Relaxed structures: Au9Sn

Films of Au9Sn with (100) faces were cut to different thicknesses. Each has the bulk's composition, and bare surfaces. Indices refer to the conventional cell of the ordered crystal (C2/m). On the cubic axes of the simpler crystal in which Sn and Au aren't told apart, (100) is of the type {210}. The in-plane lattice was held at the bulk's, and all atoms relaxed.

Au9Sn (C2/m), relaxed in PBEsol:
{"group": "C2/m", "cell": {"a": 9.325, "b": 4.151, "c": 9.08, "beta": 91.79}, "sites": [["Au", "2a", 0, 0, 0], ["Au", "4i", 0.0986, 0.5, 0.1958], ["Au", "4i", 0.102, 0, 0.7063], ["Au", "4i", 0.2004, 0, 0.3974], ["Au", "4i", 0.2029, 0.5, 0.9015], ["Sn", "2d", 0, 0.5, 0.5]]}

The (100) surface of Au9Sn (C2/m), 4.7 Å film, relaxed in PBEsol:
10
Lattice="9.0798 0 0 0 4.1511 0 0 0 16.7829" pbc="T T F"
Au 2.994 2.076 6.925
Au 5.808 2.076 6.931
Au 1.229 0 7.005
Au 7.572 0 7.002
Sn 4.394 0 8.391
Au 8.934 2.076 8.391
Au 1.217 0 9.781
Au 7.56 0 9.778
Au 2.981 2.076 9.851
Au 5.795 2.076 9.857

The (100) surface of Au9Sn (C2/m), 4.7 Å film, relaxed in r2SCAN:
10
Lattice="9.1696 0 0 0 4.1911 0 0 0 16.7829" pbc="T T F"
Au 3.019 2.096 6.907
Au 5.858 2.096 6.908
Au 1.234 0 6.986
Au 7.643 0 6.986
Sn 4.438 0 8.391
Au 9.023 2.096 8.391
Au 1.232 0 9.797
Au 7.642 0 9.797
Au 3.017 2.096 9.875
Au 5.857 2.096 9.876

The (100) surface of Au9Sn (C2/m), 9.3 Å film, relaxed in PBEsol:
20
Lattice="9.0798 0 0 0 4.1511 0 0 0 21.4431" pbc="T T F"
Au 0.69 0 6.752
Au 5.353 2.076 6.811
Au 2.441 2.076 7.186
Au 7.077 0 7.484
Sn 4.124 0 8.084
Au 8.82 2.076 8.33
Au 1.596 0 9.361
Au 6.221 2.076 9.459
Au 7.979 0 10.311
Au 3.46 2.076 10.256
Au 0.664 2.076 11.133
Au 5.184 0 11.187
Au 2.423 0 11.985
Au 7.047 2.076 12.082
Au 8.903 0 13.113
Sn 4.52 2.076 13.359
Au 1.566 2.076 13.959
Au 6.203 0 14.258
Au 3.291 0 14.632
Au 7.954 2.076 14.691

The (100) surface of Au9Sn (C2/m), 14.0 Å film, relaxed in PBEsol:
30
Lattice="9.0798 0 0 0 4.1511 0 0 0 26.1033" pbc="T T F"
Au 2.33 2.076 6.639
Au 0.596 0 6.84
Au 5.263 2.076 6.913
Au 6.979 0 7.589
Sn 3.734 0 7.766
Au 8.806 2.076 8.426
Au 1.546 0 9.496
Au 6.192 2.076 9.491
Au 3.398 2.076 10.029
Au 7.928 0 10.339
Au 5.077 0 11.063
Au 0.664 2.076 11.217
Au 2.449 0 12.173
Au 6.996 2.076 12.155
Au 8.789 0 13.052
Sn 4.249 2.076 13.052
Au 6.049 0 13.93
Au 1.502 2.076 13.948
Au 7.834 2.076 14.886
Au 3.421 0 15.04
Au 0.57 0 15.764
Au 5.1 2.076 16.075
Au 6.952 0 16.608
Au 2.307 2.076 16.612
Au 8.772 2.076 17.677
Sn 4.764 0 18.337
Au 1.519 0 18.515
Au 3.235 2.076 19.191
Au 7.902 0 19.264
Au 6.168 2.076 19.464

The (100) surface of Au9Sn (C2/m), 14.0 Å film, relaxed in r2SCAN:
30
Lattice="9.1696 0 0 0 4.1911 0 0 0 26.1033" pbc="T T F"
Au 1.912 2.096 6.25
Au 0.269 0 6.763
Au 5.04 2.096 7.048
Sn 3.354 0 7.208
Au 6.786 0 7.61
Au 8.741 2.096 8.402
Au 1.644 0 9.354
Au 6.184 2.096 9.549
Au 3.398 2.096 10.013
Au 8.03 0 10.303
Au 5.066 0 11.082
Au 0.669 2.096 11.131
Au 2.423 0 12.145
Au 7.087 2.096 12.185
Au 8.876 0 13.052
Sn 4.291 2.096 13.052
Au 1.495 2.096 13.918
Au 6.159 0 13.958
Au 3.516 0 15.022
Au 7.913 2.096 14.972
Au 0.552 0 15.801
Au 5.184 2.096 16.09
Au 2.398 2.096 16.555
Au 6.938 0 16.749
Au 9.011 2.096 17.702
Au 1.797 0 18.494
Sn 5.228 0 18.896
Au 3.542 2.096 19.056
Au 8.314 0 19.341
Au 6.671 2.096 19.854

The (100) surface of Au9Sn (C2/m), 18.6 Å film, relaxed in PBEsol:
40
Lattice="9.0798 0 0 0 4.1511 0 0 0 30.7635" pbc="T T F"
Au 2.307 2.076 6.615
Au 0.584 0 6.86
Au 5.251 2.076 6.887
Au 6.964 0 7.587
Sn 3.709 0 7.734
Au 8.792 2.076 8.442
Au 1.533 0 9.517
Au 6.181 2.076 9.468
Au 3.39 2.076 9.955
Au 7.916 0 10.371
Au 5.051 0 11.029
Au 0.654 2.076 11.242
Au 2.414 0 12.194
Au 6.977 2.076 12.155
Sn 4.213 2.076 12.956
Au 8.782 0 13.1
Au 6.048 0 13.941
Au 1.466 2.076 14.032
Au 7.818 2.076 14.913
Au 3.271 0 14.99
Au 5.082 2.076 15.774
Au 0.535 0 15.851
Au 6.886 0 16.731
Au 2.305 2.076 16.822
Au 8.651 2.076 17.664
Sn 4.14 0 17.808
Au 1.376 0 18.609
Au 5.939 2.076 18.569
Au 7.699 0 19.521
Au 3.302 2.076 19.735
Au 0.436 2.076 20.393
Au 4.963 0 20.808
Au 6.819 2.076 21.247
Au 2.171 0 21.295
Au 8.641 0 22.321
Sn 4.644 2.076 23.03
Au 1.389 2.076 23.176
Au 3.102 0 23.877
Au 7.769 2.076 23.904
Au 6.045 0 24.148

The (100) surface of Au9Sn (C2/m), 18.6 Å film, relaxed in r2SCAN:
40
Lattice="9.1696 0 0 0 4.1911 0 0 0 30.7635" pbc="T T F"
Au 2.115 2.096 6.275
Au 0.452 0 6.765
Au 5.19 2.096 6.939
Sn 3.508 0 7.332
Au 6.935 0 7.538
Au 8.848 2.096 8.374
Au 1.678 0 9.429
Au 6.279 2.096 9.473
Au 3.497 2.096 9.805
Au 8.091 0 10.304
Au 5.095 0 10.997
Au 0.75 2.096 11.161
Au 7.129 2.096 12.13
Au 2.47 0 12.214
Sn 4.289 2.096 12.888
Au 8.926 0 13.061
Au 6.156 0 13.89
Au 1.533 2.096 14.033
Au 7.932 2.096 14.904
Au 3.295 0 15.095
Au 5.141 2.096 15.668
Au 0.503 0 15.86
Au 6.902 0 16.73
Au 2.28 2.096 16.874
Au 8.679 2.096 17.702
Sn 4.147 0 17.876
Au 5.965 2.096 18.549
Au 1.307 0 18.633
Au 7.685 0 19.603
Au 3.34 2.096 19.766
Au 0.344 2.096 20.459
Au 4.938 0 20.958
Au 2.157 0 21.29
Au 6.758 2.096 21.334
Au 8.757 0 22.389
Au 1.5 2.096 23.225
Sn 4.927 2.096 23.432
Au 3.245 0 23.825
Au 7.983 2.096 23.998
Au 6.32 0 24.488
